Relaxed point defects in CsGaH3 (P-1)

Each is one defect in a periodic cell, named by the atoms that it adds and removes. Nearby atoms may have rearranged, and its site needn't be the most stable one. Unless it was free, the lattice is the bulk crystal's, which may come from another functional.

One Ga vacancy (Cs12Ga11H36, net moment 1 μB), relaxed in r2SCAN:
59
Lattice="-9.0849 0.6466 6.0607 -9.0093 -0.7759 -6.6716 -12.1124 -11.5541 -10.5318" pbc="T T T"
H -17.862 -10.285 -13.84
H -23.89 -10.642 -13.032
H -21.306 -10.585 -13.049
Ga -16.576 -10.136 -12.934
H -16.621 -8.73 -12.174
H -16.6 -11.294 -11.844
H -25.706 -10.114 -10.74
H -19.605 -9.692 -10.361
H -13.709 -9.645 -10.203
Cs -28.74 -10.487 -10.067
Cs -22.708 -10.461 -9.954
H -21.044 -7.684 -9.817
H -18.458 -7.516 -9.825
H -12.363 -7.562 -9.737
H -14.956 -7.53 -9.66
Ga -19.693 -8.424 -9.348
Ga -13.652 -8.355 -9.213
Cs -16.64 -10.293 -9.146
Ga -13.508 -4.181 -8.168
H -12.166 -4.989 -7.82
H -24.296 -9.594 -7.661
H -14.758 -5.074 -7.72
H -13.512 -2.998 -7.071
Ga -19.662 -9.066 -6.99
Ga -13.606 -9.007 -6.86
Cs -22.645 -7.062 -6.769
Cs -16.661 -7.043 -6.669
H -20.937 -9.886 -6.475
H -18.355 -9.872 -6.49
Cs -10.56 -7 -6.339
H -19.649 -7.776 -5.999
H -13.641 -7.744 -5.837
H -16.644 -3.843 -5.255
H -10.7 -3.942 -5.008
Cs -19.613 -4.652 -4.634
H -9.532 -1.737 -4.645
Cs -13.734 -4.704 -4.482
H -12.092 -1.941 -4.371
Cs -7.636 -4.528 -4.254
Ga -16.656 -2.609 -4.202
H -5.925 -1.816 -4.22
Ga -10.692 -2.653 -4.022
H -16.717 -8.587 -3.85
Ga -16.663 -3.294 -1.859
Ga -10.426 -3.242 -1.668
Cs -13.561 -1.503 -1.456
H -15.37 -4.122 -1.372
H -17.956 -4.088 -1.345
H -9.03 -3.95 -1.305
Cs -7.331 -1.168 -1.191
H -11.593 -4.166 -1.059
Cs -1.649 -1.171 -1.051
H -16.629 -2.002 -0.865
H -10.451 -1.956 -0.679
H -13.669 -3.208 1.202
H -12.425 -1.086 1.752
H -8.939 -0.992 2.019
H -6.345 -1.004 2.024
Ga -13.672 -1.966 2.253
